Relaxed structures from a DFT study of these cases:
- dicarbonyl(cyclopentadienyl)(ethyl)ruthenium adsorbed on Cu2O(100) with 5.6 bridging OH per nm² (a model of copper's native oxide)
- the reaction RuCpEt(CO)2 → Ru(C5H5)(CO)2* + Et* (RuCpEt(CO)2 = dicarbonyl(cyclopentadienyl)(ethyl)ruthenium) on Cu2O(100) with 5.6 bridging OH per nm² (a model of copper's native oxide)
- the reaction O-H* + RuCpEt(CO)2 → O-RuEt(CO)2* + CpH (RuCpEt(CO)2 = dicarbonyl(cyclopentadienyl)(ethyl)ruthenium) on Cu2O(100) with 5.6 bridging OH per nm² (a model of copper's native oxide)
- the reaction RuCpEt(CO)2 → C9H9O2Ru* + H* (by C-H scission; RuCpEt(CO)2 = dicarbonyl(cyclopentadienyl)(ethyl)ruthenium) on Cu2O(100) with 5.6 bridging OH per nm² (a model of copper's native oxide)
- the reaction O-H* + RuCpEt(CO)2 → O-Ru(C5H5)(CO)2* + C2H6 (RuCpEt(CO)2 = dicarbonyl(cyclopentadienyl)(ethyl)ruthenium) on Cu2O(100) with 5.6 bridging OH per nm² (a model of copper's native oxide)
- the reaction RuCpEt(CO)2 → Ru(C5H5)Et(CO)* + CO (RuCpEt(CO)2 = dicarbonyl(cyclopentadienyl)(ethyl)ruthenium) on Cu2O(100) with 5.6 bridging OH per nm² (a model of copper's native oxide)

They can include metastable forms and reference structures, such as a clean host or a free molecule. Learned potentials proposed many of the starting structures, and made any amorphous part.

A slab (C9Cu64H26O42Ru), relaxed in r2SCAN+rVV10 with the first 56 atoms held:
142
Lattice="11.9648 0 0 0 11.9648 0 0 0 30" pbc="T T F"
H 2.984 0.804 6.008
H 8.967 0.816 6.012
H 5.975 3.802 6.002
H 11.955 3.81 6.005
H 2.991 6.791 6.003
H 8.97 6.787 6
H -0.001 9.783 6.015
H 5.982 9.79 6.003
O 5.976 2.989 6.521
O 11.957 2.994 6.521
O 2.989 5.976 6.522
O 8.971 5.975 6.521
O 5.98 8.975 6.521
O 11.962 8.967 6.53
O 2.984 11.954 6.526
O 8.966 11.963 6.525
Cu 1.565 0.014 7.71
Cu 4.402 0.014 7.711
Cu 7.549 0.019 7.712
Cu 10.384 0.017 7.71
Cu 1.411 3.013 7.706
Cu 4.558 3.011 7.706
Cu 7.394 3.013 7.707
Cu 10.54 3.014 7.707
Cu 1.57 6.001 7.706
Cu 4.406 5.999 7.708
Cu 7.552 5.999 7.706
Cu 10.388 6.001 7.708
Cu 1.416 8.988 7.714
Cu 4.563 8.997 7.706
Cu 7.397 8.995 7.708
Cu 10.542 8.988 7.713
O 5.975 0.001 8.656
O 2.984 2.988 8.651
O 8.967 2.99 8.653
O 5.98 5.982 8.652
O 11.962 5.983 8.652
O 2.992 8.972 8.655
O 8.968 8.971 8.656
O 11.957 11.963 8.655
Cu 2.983 1.487 9.714
Cu 5.978 1.505 9.71
Cu 8.969 1.488 9.714
Cu 11.958 1.503 9.708
Cu 2.985 4.491 9.708
Cu 5.98 4.481 9.716
Cu 8.97 4.493 9.71
Cu 11.96 4.482 9.714
Cu 2.989 7.469 9.715
Cu 5.978 7.486 9.708
Cu 8.969 7.469 9.718
Cu 11.961 7.485 9.71
Cu 2.986 10.476 9.71
Cu 5.977 10.464 9.718
Cu 8.969 10.476 9.71
Cu 11.958 10.46 9.715
O 0.007 2.988 10.786
O 5.964 2.991 10.793
O 2.987 5.976 10.789
O 8.966 5.976 10.795
O 0.023 8.971 10.788
O 5.973 8.972 10.791
O 2.978 11.962 10.794
O 8.965 11.962 10.788
Cu 7.475 8.926 11.849
Cu 7.456 11.962 11.838
Cu 1.487 2.981 11.875
Cu 4.477 2.991 11.874
Cu 7.462 3.026 11.857
Cu 10.482 3.013 11.859
Cu 1.502 5.968 11.871
Cu 4.474 5.995 11.868
Cu 7.474 5.987 11.871
Cu 10.462 5.969 11.865
Cu 10.498 8.924 11.857
Cu 1.505 8.968 11.873
Cu 4.493 8.969 11.88
Cu 1.492 11.959 11.879
Cu 4.474 11.963 11.865
Cu 10.46 11.953 11.86
O 5.976 0.011 12.928
O 2.981 2.986 12.945
O 8.975 3.057 12.906
O 0 5.959 12.928
O 5.973 6.017 12.933
O 8.989 8.858 12.894
O 2.997 8.961 12.946
O 11.951 11.959 12.935
Cu 8.912 1.449 13.778
Cu 8.911 10.461 13.772
Cu 3.039 1.411 13.885
Cu 5.992 1.594 13.867
Cu 11.938 1.574 13.873
Cu 5.951 4.438 13.866
Cu 11.957 4.397 13.89
Cu 3.002 4.559 13.891
Cu 8.978 4.584 13.92
Cu 8.97 7.336 13.916
Cu 3 7.389 13.893
Cu 0.025 7.528 13.878
Cu 6.021 7.576 13.904
Cu 0.013 10.378 13.872
Cu 6.026 10.401 13.882
Cu 3.039 10.537 13.882
O 8.739 11.934 14.857
O 5.92 3.019 15.051
O 11.903 2.984 15.082
O 2.97 5.973 15.081
O 8.911 5.959 15.148
O 0.003 8.952 15.052
O 6.011 8.995 15.083
O 3.063 11.956 15.068
H 3.902 11.95 15.545
H 0.754 2.961 15.6
H 6.712 3.073 15.6
H 3.78 5.975 15.605
H 0.82 8.955 15.567
H 6.812 9.002 15.624
H 9.392 11.925 15.571
H 9.711 5.976 15.689
H 11.164 0.36 16.038
H 7.609 1.364 16.524
H 10.002 2.605 16.598
H 1.502 0.681 16.848
H 11.688 10.898 16.914
C 11.432 11.951 17.036
O 8.51 9.598 17.18
C 8.157 1.637 17.414
C 0.662 0.773 17.548
C 9.42 2.283 17.453
C 8.995 10.555 17.608
H 0.431 1.835 17.66
Ru 9.677 0.169 18.292
H 1.002 0.411 18.521
C 7.757 1.351 18.759
C 9.82 2.381 18.816
H 6.841 0.866 19.058
H 10.723 2.84 19.184
C 8.784 1.805 19.618
C 10.644 11.197 19.563
O 11.243 10.631 20.367
H 8.789 1.73 20.694

A slab (C9Cu64H26O42Ru), relaxed in r2SCAN+rVV10 with the first 56 atoms held:
142
Lattice="11.9648 0 0 0 11.9648 0 0 0 30" pbc="T T F"
H 2.984 0.804 6.008
H 8.967 0.816 6.012
H 5.975 3.802 6.002
H 11.955 3.81 6.005
H 2.991 6.791 6.003
H 8.97 6.787 6
H -0.001 9.783 6.015
H 5.982 9.79 6.003
O 5.976 2.989 6.521
O 11.957 2.994 6.521
O 2.989 5.976 6.522
O 8.971 5.975 6.521
O 5.98 8.975 6.521
O 11.962 8.967 6.53
O 2.984 11.954 6.526
O 8.966 11.963 6.525
Cu 1.565 0.014 7.71
Cu 4.402 0.014 7.711
Cu 7.549 0.019 7.712
Cu 10.384 0.017 7.71
Cu 1.411 3.013 7.706
Cu 4.558 3.011 7.706
Cu 7.394 3.013 7.707
Cu 10.54 3.014 7.707
Cu 1.57 6.001 7.706
Cu 4.406 5.999 7.708
Cu 7.552 5.999 7.706
Cu 10.388 6.001 7.708
Cu 1.416 8.988 7.714
Cu 4.563 8.997 7.706
Cu 7.397 8.995 7.708
Cu 10.542 8.988 7.713
O 5.975 0.001 8.656
O 2.984 2.988 8.651
O 8.967 2.99 8.653
O 5.98 5.982 8.652
O 11.962 5.983 8.652
O 2.992 8.972 8.655
O 8.968 8.971 8.656
O 11.957 11.963 8.655
Cu 2.983 1.487 9.714
Cu 5.978 1.505 9.71
Cu 8.969 1.488 9.714
Cu 11.958 1.503 9.708
Cu 2.985 4.491 9.708
Cu 5.98 4.481 9.716
Cu 8.97 4.493 9.71
Cu 11.96 4.482 9.714
Cu 2.989 7.469 9.715
Cu 5.978 7.486 9.708
Cu 8.969 7.469 9.718
Cu 11.961 7.485 9.71
Cu 2.986 10.476 9.71
Cu 5.977 10.464 9.718
Cu 8.969 10.476 9.71
Cu 11.958 10.46 9.715
O 5.995 2.99 10.79
O 11.938 2.99 10.785
O 2.979 5.977 10.786
O 8.977 5.977 10.795
O 5.99 8.971 10.791
O 11.955 8.969 10.792
O 2.988 11.962 10.794
O 8.972 11.962 10.791
Cu 1.472 2.953 11.844
Cu 4.49 5.98 11.832
Cu 4.485 0 11.865
Cu 7.488 0 11.875
Cu 4.497 2.954 11.852
Cu 7.48 2.984 11.875
Cu 10.465 2.988 11.88
Cu 1.486 5.987 11.861
Cu 7.477 5.976 11.86
Cu 10.459 5.981 11.885
Cu 1.486 9.006 11.859
Cu 4.498 9.009 11.864
Cu 7.481 8.965 11.869
Cu 10.475 8.96 11.879
Cu 1.498 11.949 11.872
Cu 10.462 11.948 11.867
O 5.986 0.011 12.933
O 2.981 2.909 12.89
O 8.974 2.977 12.949
O 5.972 5.979 12.915
O 11.963 5.989 12.944
O 8.979 8.958 12.941
O 2.99 9.067 12.914
O 11.96 11.934 12.933
Cu 3.058 4.525 13.753
Cu 3.052 7.466 13.8
Cu 3.018 1.379 13.9
Cu 8.998 1.402 13.89
Cu 0.032 1.545 13.872
Cu 5.982 1.58 13.888
Cu 0.047 4.398 13.861
Cu 5.974 4.403 13.865
Cu 8.91 4.554 13.885
Cu 8.934 7.389 13.891
Cu 0.05 7.552 13.908
Cu 5.986 7.558 13.859
Cu 0.024 10.373 13.9
Cu 6.011 10.403 13.879
Cu 8.996 10.532 13.884
Cu 3.015 10.601 13.921
O 3.222 5.981 14.868
O 0.032 2.972 15.045
O 5.94 2.997 15.076
O 8.816 5.97 15.062
O 0.021 8.966 15.097
O 5.987 8.977 15.05
O 8.989 11.948 15.075
O 3.004 0.019 15.153
H 3.84 0.013 15.637
H 0.852 2.973 15.555
H 6.759 3.003 15.587
H 2.553 5.938 15.569
H 0.828 8.986 15.629
H 6.808 8.963 15.557
H 9.816 11.944 15.573
H 9.579 5.939 15.653
H 2.982 3.19 16.189
H 4.665 5.113 16.902
O 11.105 5.382 16.911
C 3.093 3.577 17.194
C 0.218 5.347 17.318
O 2.157 8.262 17.317
C 4.011 4.581 17.577
C 2.071 7.147 17.6
Ru 1.907 5.368 18.073
H 1.645 2.37 18.409
C 2.401 3.138 18.368
C 3.903 4.768 18.991
C 2.916 3.862 19.47
H 0.055 6.753 19.529
H 4.488 5.45 19.587
C 0.87 6.094 19.83
H 0.417 5.207 20.277
H 2.236 7.695 20.378
H 2.587 3.769 20.493
C 1.775 6.808 20.817
H 2.581 6.169 21.182
H 1.203 7.138 21.692

A slab (C9Cu64H26O42Ru), relaxed in r2SCAN+rVV10 with the first 56 atoms held:
142
Lattice="11.9648 0 0 0 11.9648 0 0 0 30" pbc="T T F"
H 2.984 0.804 6.008
H 8.967 0.816 6.012
H 5.975 3.802 6.002
H 11.955 3.81 6.005
H 2.991 6.791 6.003
H 8.97 6.787 6
H -0.001 9.783 6.015
H 5.982 9.79 6.003
O 5.976 2.989 6.521
O 11.957 2.994 6.521
O 2.989 5.976 6.522
O 8.971 5.975 6.521
O 5.98 8.975 6.521
O 11.962 8.967 6.53
O 2.984 11.954 6.526
O 8.966 11.963 6.525
Cu 1.565 0.014 7.71
Cu 4.402 0.014 7.711
Cu 7.549 0.019 7.712
Cu 10.384 0.017 7.71
Cu 1.411 3.013 7.706
Cu 4.558 3.011 7.706
Cu 7.394 3.013 7.707
Cu 10.54 3.014 7.707
Cu 1.57 6.001 7.706
Cu 4.406 5.999 7.708
Cu 7.552 5.999 7.706
Cu 10.388 6.001 7.708
Cu 1.416 8.988 7.714
Cu 4.563 8.997 7.706
Cu 7.397 8.995 7.708
Cu 10.542 8.988 7.713
O 5.975 0.001 8.656
O 2.984 2.988 8.651
O 8.967 2.99 8.653
O 5.98 5.982 8.652
O 11.962 5.983 8.652
O 2.992 8.972 8.655
O 8.968 8.971 8.656
O 11.957 11.963 8.655
Cu 2.983 1.487 9.714
Cu 5.978 1.505 9.71
Cu 8.969 1.488 9.714
Cu 11.958 1.503 9.708
Cu 2.985 4.491 9.708
Cu 5.98 4.481 9.716
Cu 8.97 4.493 9.71
Cu 11.96 4.482 9.714
Cu 2.989 7.469 9.715
Cu 5.978 7.486 9.708
Cu 8.969 7.469 9.718
Cu 11.961 7.485 9.71
Cu 2.986 10.476 9.71
Cu 5.977 10.464 9.718
Cu 8.969 10.476 9.71
Cu 11.958 10.46 9.715
O 5.95 2.99 10.793
O 11.945 2.99 10.784
O 2.996 5.976 10.787
O 8.981 5.978 10.793
O 5.99 8.971 10.795
O 11.955 8.97 10.791
O 2.993 11.962 10.789
O 8.979 11.962 10.791
Cu 10.441 2.986 11.837
Cu 1.46 2.986 11.869
Cu 4.457 2.986 11.87
Cu 7.448 2.987 11.859
Cu 1.517 5.993 11.874
Cu 4.492 5.977 11.855
Cu 7.486 5.976 11.862
Cu 10.472 6.002 11.87
Cu 1.484 8.966 11.861
Cu 4.495 8.966 11.867
Cu 7.484 8.969 11.873
Cu 10.476 8.968 11.882
Cu 1.513 11.941 11.875
Cu 10.468 11.933 11.87
Cu 4.49 11.958 11.855
Cu 7.484 11.961 11.861
O 2.952 2.985 12.935
O 8.954 2.986 12.912
O 0.015 6.026 12.927
O 5.987 5.977 12.926
O 2.985 8.963 12.92
O 8.982 8.971 12.948
O 0.011 11.906 12.928
O 5.986 11.958 12.925
Cu 11.845 1.522 13.84
Cu 11.846 4.445 13.837
Cu 3.07 1.398 13.851
Cu 8.911 1.418 13.871
Cu 5.978 1.572 13.869
Cu 5.98 4.399 13.87
Cu 3.073 4.572 13.852
Cu 8.915 4.555 13.869
Cu 3.057 7.393 13.869
Cu 8.934 7.399 13.896
Cu 0.02 7.569 13.915
Cu 6.006 7.555 13.869
Cu 0.02 10.364 13.915
Cu 6.004 10.381 13.869
Cu 3.055 10.535 13.866
Cu 8.931 10.54 13.899
O 11.616 2.984 14.924
O 8.795 5.97 15.049
O 8.784 0.004 15.052
O 5.924 2.985 15.065
O 3.145 5.979 15.065
O 5.975 8.968 15.064
O 11.957 8.966 15.121
O 3.136 11.952 15.058
H 4.027 5.995 15.461
H 4.014 11.938 15.464
H 6.73 2.984 15.597
H 0.807 8.965 15.638
H 6.792 8.969 15.578
H 9.499 0.043 15.7
H 0.22 2.986 15.709
H 9.519 5.937 15.687
H 2.461 1.591 16.579
H 2.554 4.291 16.571
O 10.68 5.232 17.313
O 10.551 0.889 17.391
C 2.435 2.239 17.446
C 2.485 3.652 17.442
C 11.344 4.373 17.705
C 11.263 1.722 17.754
Ru 0.477 3.025 18.331
C 2.346 1.803 18.81
C 2.428 4.103 18.804
H 2.304 0.779 19.146
H 2.465 5.129 19.133
C 2.361 2.956 19.636
H 10.259 2.909 19.969
C 11.312 3.102 20.172
H 11.06 5.253 20.356
H 2.289 2.96 20.712
H 11.685 2.262 20.763
C 11.465 4.413 20.922
H 0.543 4.647 21.146
H 10.929 4.377 21.879

A slab (C9Cu64H26O42Ru), relaxed in r2SCAN+rVV10 with the first 56 atoms held:
142
Lattice="11.9648 0 0 0 11.9648 0 0 0 30" pbc="T T F"
H 2.984 0.804 6.008
H 8.967 0.816 6.012
H 5.975 3.802 6.002
H 11.955 3.81 6.005
H 2.991 6.791 6.003
H 8.97 6.787 6
H -0.001 9.783 6.015
H 5.982 9.79 6.003
O 5.976 2.989 6.521
O 11.957 2.994 6.521
O 2.989 5.976 6.522
O 8.971 5.975 6.521
O 5.98 8.975 6.521
O 11.962 8.967 6.53
O 2.984 11.954 6.526
O 8.966 11.963 6.525
Cu 1.565 0.014 7.71
Cu 4.402 0.014 7.711
Cu 7.549 0.019 7.712
Cu 10.384 0.017 7.71
Cu 1.411 3.013 7.706
Cu 4.558 3.011 7.706
Cu 7.394 3.013 7.707
Cu 10.54 3.014 7.707
Cu 1.57 6.001 7.706
Cu 4.406 5.999 7.708
Cu 7.552 5.999 7.706
Cu 10.388 6.001 7.708
Cu 1.416 8.988 7.714
Cu 4.563 8.997 7.706
Cu 7.397 8.995 7.708
Cu 10.542 8.988 7.713
O 5.975 0.001 8.656
O 2.984 2.988 8.651
O 8.967 2.99 8.653
O 5.98 5.982 8.652
O 11.962 5.983 8.652
O 2.992 8.972 8.655
O 8.968 8.971 8.656
O 11.957 11.963 8.655
Cu 2.983 1.487 9.714
Cu 5.978 1.505 9.71
Cu 8.969 1.488 9.714
Cu 11.958 1.503 9.708
Cu 2.985 4.491 9.708
Cu 5.98 4.481 9.716
Cu 8.97 4.493 9.71
Cu 11.96 4.482 9.714
Cu 2.989 7.469 9.715
Cu 5.978 7.486 9.708
Cu 8.969 7.469 9.718
Cu 11.961 7.485 9.71
Cu 2.986 10.476 9.71
Cu 5.977 10.464 9.718
Cu 8.969 10.476 9.71
Cu 11.958 10.46 9.715
O 5.996 2.99 10.795
O 11.947 2.99 10.788
O 2.994 5.977 10.787
O 8.985 5.978 10.794
O 5.959 8.97 10.794
O 11.959 8.97 10.788
O 2.994 11.961 10.79
O 8.962 11.962 10.789
Cu 10.46 8.966 11.846
Cu 1.508 0.023 11.869
Cu 10.451 0.031 11.864
Cu 1.478 2.972 11.855
Cu 4.498 2.971 11.862
Cu 7.486 3.008 11.879
Cu 10.472 3.002 11.884
Cu 1.512 5.945 11.873
Cu 4.491 5.972 11.854
Cu 7.494 5.981 11.868
Cu 10.473 5.952 11.876
Cu 1.483 8.973 11.861
Cu 4.467 8.968 11.873
Cu 7.458 8.959 11.86
Cu 4.488 11.956 11.86
Cu 7.469 11.959 11.858
O 11.961 0.076 12.91
O 2.984 2.946 12.909
O 0.015 5.907 12.934
O 5.989 5.977 12.922
O 2.967 8.967 12.941
O 8.968 8.96 12.911
O 5.981 11.955 12.935
O 8.982 3.027 12.957
Cu 3.022 7.342 13.811
Cu 11.959 7.5 13.836
Cu 8.88 10.535 13.848
Cu 11.943 10.454 13.817
Cu 3.06 1.391 13.881
Cu 8.89 1.44 13.873
Cu 0.015 1.597 13.928
Cu 6.003 1.574 13.87
Cu 0.024 4.367 13.929
Cu 5.997 4.404 13.871
Cu 3.041 4.515 13.857
Cu 8.981 4.588 13.926
Cu 8.957 7.408 13.891
Cu 5.966 7.547 13.875
Cu 5.971 10.373 13.874
Cu 3.058 10.557 13.864
O 11.826 8.984 14.904
O 3.084 5.939 15.034
O 8.724 11.962 15.009
O 5.965 2.99 15.063
O 11.957 2.979 15.149
O 8.878 6.011 15.093
O 5.895 8.959 15.068
O 3.162 11.952 15.087
H 4.061 11.962 15.444
H 3.952 5.953 15.459
H 6.777 2.993 15.585
H 0.492 9.011 15.638
H 6.685 8.953 15.623
H 0.81 2.972 15.662
H 9.622 6.064 15.707
H 9.445 11.939 15.652
H 2.89 8.639 15.951
H 0.94 10.966 16.546
H 10.467 10.43 16.72
H 10.768 0.201 17.012
C 2.91 8.635 17.033
O 10.77 7.378 17.352
C 10.935 11.149 17.4
H 2.49 6.499 17.53
H 3.373 10.755 17.528
C 0.458 10.893 17.527
C 11.632 8.055 17.714
C 2.734 7.492 17.877
C 3.219 9.743 17.869
H 0.917 11.658 18.16
Ru 1.106 9.016 18.372
H 10.414 11.088 18.358
C 2.924 7.898 19.219
C 3.217 9.302 19.213
C 0.104 9.452 19.868
H 2.861 7.268 20.092
H 3.414 9.911 20.081
O 11.465 9.717 20.811

A slab (C9Cu64H26O42Ru), relaxed in r2SCAN+rVV10 with the first 56 atoms held:
142
Lattice="11.9648 0 0 0 11.9648 0 0 0 30" pbc="T T F"
H 2.984 0.804 6.008
H 8.967 0.816 6.012
H 5.975 3.802 6.002
H 11.955 3.81 6.005
H 2.991 6.791 6.003
H 8.97 6.787 6
H -0.001 9.783 6.015
H 5.982 9.79 6.003
O 5.976 2.989 6.521
O 11.957 2.994 6.521
O 2.989 5.976 6.522
O 8.971 5.975 6.521
O 5.98 8.975 6.521
O 11.962 8.967 6.53
O 2.984 11.954 6.526
O 8.966 11.963 6.525
Cu 1.565 0.014 7.71
Cu 4.402 0.014 7.711
Cu 7.549 0.019 7.712
Cu 10.384 0.017 7.71
Cu 1.411 3.013 7.706
Cu 4.558 3.011 7.706
Cu 7.394 3.013 7.707
Cu 10.54 3.014 7.707
Cu 1.57 6.001 7.706
Cu 4.406 5.999 7.708
Cu 7.552 5.999 7.706
Cu 10.388 6.001 7.708
Cu 1.416 8.988 7.714
Cu 4.563 8.997 7.706
Cu 7.397 8.995 7.708
Cu 10.542 8.988 7.713
O 5.975 0.001 8.656
O 2.984 2.988 8.651
O 8.967 2.99 8.653
O 5.98 5.982 8.652
O 11.962 5.983 8.652
O 2.992 8.972 8.655
O 8.968 8.971 8.656
O 11.957 11.963 8.655
Cu 2.983 1.487 9.714
Cu 5.978 1.505 9.71
Cu 8.969 1.488 9.714
Cu 11.958 1.503 9.708
Cu 2.985 4.491 9.708
Cu 5.98 4.481 9.716
Cu 8.97 4.493 9.71
Cu 11.96 4.482 9.714
Cu 2.989 7.469 9.715
Cu 5.978 7.486 9.708
Cu 8.969 7.469 9.718
Cu 11.961 7.485 9.71
Cu 2.986 10.476 9.71
Cu 5.977 10.464 9.718
Cu 8.969 10.476 9.71
Cu 11.958 10.46 9.715
O 5.985 2.99 10.791
O 11.957 2.99 10.787
O 3.003 5.977 10.784
O 8.983 5.977 10.795
O 5.974 8.97 10.79
O 11.934 8.969 10.79
O 2.986 11.963 10.792
O 8.975 11.963 10.794
Cu 4.51 5.977 11.834
Cu 1.484 2.957 11.858
Cu 4.498 2.951 11.87
Cu 7.48 2.986 11.862
Cu 10.471 2.986 11.866
Cu 1.515 5.978 11.859
Cu 7.49 5.976 11.867
Cu 10.477 5.973 11.869
Cu 1.459 9.008 11.86
Cu 4.482 9.012 11.863
Cu 7.462 8.964 11.869
Cu 10.445 8.965 11.866
Cu 1.501 11.959 11.875
Cu 4.479 11.956 11.867
Cu 7.484 11.951 11.872
Cu 10.466 11.958 11.874
O 2.985 2.917 12.916
O 8.977 2.984 12.933
O 0.022 5.974 12.925
O 5.986 5.975 12.923
O 8.956 8.965 12.94
O 2.966 9.073 12.904
O 5.979 11.941 12.932
O 0.005 11.953 12.941
Cu 3.091 4.52 13.792
Cu 3.07 7.487 13.801
Cu 3.006 1.39 13.928
Cu 8.986 1.409 13.876
Cu 6.032 1.551 13.873
Cu 11.952 1.56 13.887
Cu 6.039 4.389 13.854
Cu 11.951 4.407 13.877
Cu 8.981 4.559 13.88
Cu 8.966 7.387 13.883
Cu 11.894 7.538 13.878
Cu 6.014 7.556 13.864
Cu 6.007 10.374 13.891
Cu 11.903 10.389 13.899
Cu 8.972 10.543 13.881
Cu 2.996 10.593 13.925
O 3.298 6.006 14.855
O 11.731 8.958 15.043
O 6.086 2.973 15.059
O 11.875 2.986 15.053
O 8.931 5.97 15.073
O 6.01 8.957 15.082
O 8.944 11.961 15.07
O 2.974 0.008 15.153
H 6.953 2.968 15.488
H 0.684 3.006 15.633
H 2.746 5.986 15.648
H 9.735 5.979 15.606
H 6.848 8.957 15.561
H 9.755 11.956 15.593
H 3.793 0.007 15.665
H 0.442 8.914 15.73
H 2.51 4.053 16.27
H 4.975 6.915 16.521
H 5.182 4.254 16.726
H 2.144 1.744 17.191
C 2.204 3.912 17.315
H 1.117 4.015 17.362
C 4.997 6.354 17.443
O 1.13 7.538 17.373
C 5.119 4.947 17.554
H 3.707 2.381 17.675
C 2.63 2.53 17.784
C 1.861 6.738 17.779
Ru 3.099 5.538 18.441
H 2.372 2.354 18.831
C 4.919 6.899 18.765
C 5.106 4.607 18.938
H 4.823 7.944 19.013
H 5.2 3.617 19.353
C 4.987 5.824 19.683
C 1.942 5.051 19.805
O 1.239 4.743 20.662
H 4.949 5.904 20.758

A slab (C9Cu64H26O42Ru), relaxed in r2SCAN+rVV10 with the first 56 atoms held:
142
Lattice="11.9648 0 0 0 11.9648 0 0 0 30" pbc="T T F"
H 2.984 0.804 6.008
H 8.967 0.816 6.012
H 5.975 3.802 6.002
H 11.955 3.81 6.005
H 2.991 6.791 6.003
H 8.97 6.787 6
H -0.001 9.783 6.015
H 5.982 9.79 6.003
O 5.976 2.989 6.521
O 11.957 2.994 6.521
O 2.989 5.976 6.522
O 8.971 5.975 6.521
O 5.98 8.975 6.521
O 11.962 8.967 6.53
O 2.984 11.954 6.526
O 8.966 11.963 6.525
Cu 1.565 0.014 7.71
Cu 4.402 0.014 7.711
Cu 7.549 0.019 7.712
Cu 10.384 0.017 7.71
Cu 1.411 3.013 7.706
Cu 4.558 3.011 7.706
Cu 7.394 3.013 7.707
Cu 10.54 3.014 7.707
Cu 1.57 6.001 7.706
Cu 4.406 5.999 7.708
Cu 7.552 5.999 7.706
Cu 10.388 6.001 7.708
Cu 1.416 8.988 7.714
Cu 4.563 8.997 7.706
Cu 7.397 8.995 7.708
Cu 10.542 8.988 7.713
O 5.975 0.001 8.656
O 2.984 2.988 8.651
O 8.967 2.99 8.653
O 5.98 5.982 8.652
O 11.962 5.983 8.652
O 2.992 8.972 8.655
O 8.968 8.971 8.656
O 11.957 11.963 8.655
Cu 2.983 1.487 9.714
Cu 5.978 1.505 9.71
Cu 8.969 1.488 9.714
Cu 11.958 1.503 9.708
Cu 2.985 4.491 9.708
Cu 5.98 4.481 9.716
Cu 8.97 4.493 9.71
Cu 11.96 4.482 9.714
Cu 2.989 7.469 9.715
Cu 5.978 7.486 9.708
Cu 8.969 7.469 9.718
Cu 11.961 7.485 9.71
Cu 2.986 10.476 9.71
Cu 5.977 10.464 9.718
Cu 8.969 10.476 9.71
Cu 11.958 10.46 9.715
O 5.981 2.99 10.794
O 11.949 2.99 10.785
O 3.008 5.976 10.786
O 8.945 5.976 10.793
O 5.975 8.97 10.791
O 11.963 8.971 10.796
O 3.008 11.963 10.789
O 8.968 11.962 10.79
Cu 1.489 2.982 11.841
Cu 10.447 2.987 11.847
Cu 1.508 6.02 11.841
Cu 10.45 6.017 11.846
Cu 4.491 2.984 11.871
Cu 7.47 2.981 11.874
Cu 4.483 5.973 11.881
Cu 7.467 5.972 11.887
Cu 1.494 8.979 11.87
Cu 4.494 8.975 11.879
Cu 7.464 8.954 11.868
Cu 10.468 8.961 11.871
Cu 1.52 11.928 11.861
Cu 10.467 11.919 11.853
Cu 4.494 11.956 11.871
Cu 7.487 11.951 11.877
O 2.981 2.975 12.917
O 8.969 2.971 12.94
O 0.001 6.084 12.884
O 8.963 8.946 12.932
O 2.995 8.994 12.941
O 0.012 11.879 12.905
O 5.989 11.943 12.94
O 5.972 5.973 12.956
Cu 11.944 1.524 13.776
Cu 11.939 4.477 13.762
Cu 2.911 4.557 13.848
Cu 2.996 1.413 13.881
Cu 9.03 1.391 13.879
Cu 6.019 1.551 13.882
Cu 6.003 4.396 13.891
Cu 9.027 4.549 13.886
Cu 2.957 7.419 13.882
Cu 9.016 7.383 13.896
Cu 5.991 7.546 13.9
Cu 11.963 7.609 13.905
Cu 0.019 10.355 13.922
Cu 6.014 10.375 13.893
Cu 8.988 10.522 13.873
Cu 3.01 10.561 13.897
O 11.825 3.004 14.857
O 2.823 5.981 15.027
O 3.005 0.011 15.097
O 5.997 2.968 15.061
O 9.021 5.963 15.075
O 5.985 8.964 15.086
O 11.923 8.979 15.15
O 9.024 11.935 15.069
H 0.548 3.021 15.543
H 9.861 11.884 15.548
H 3.849 0.022 15.565
H 6.809 2.978 15.583
H 3.573 5.926 15.633
H 9.832 5.963 15.602
H 6.804 8.954 15.596
H 0.768 8.955 15.674
H 1.128 0.621 16.472
H 10.663 1.769 16.753
O 3.617 3.977 17.126
O 11.542 5.537 17.067
C 0.672 0.959 17.394
C 2.581 3.641 17.504
C 0.122 4.616 17.499
C 11.356 1.542 17.55
Ru 0.941 3.103 18.177
C 1.282 0.897 18.691
H 2.257 0.492 18.911
C 11.163 1.839 18.938
H 10.279 2.273 19.378
C 0.363 1.422 19.633
H 1.59 5.314 19.647
C 1.462 4.267 19.92
H 3.597 3.872 20.036
C 2.698 3.764 20.645
H 0.577 4.208 20.56
H 0.534 1.527 20.692
H 2.621 2.71 20.921
H 2.863 4.33 21.57
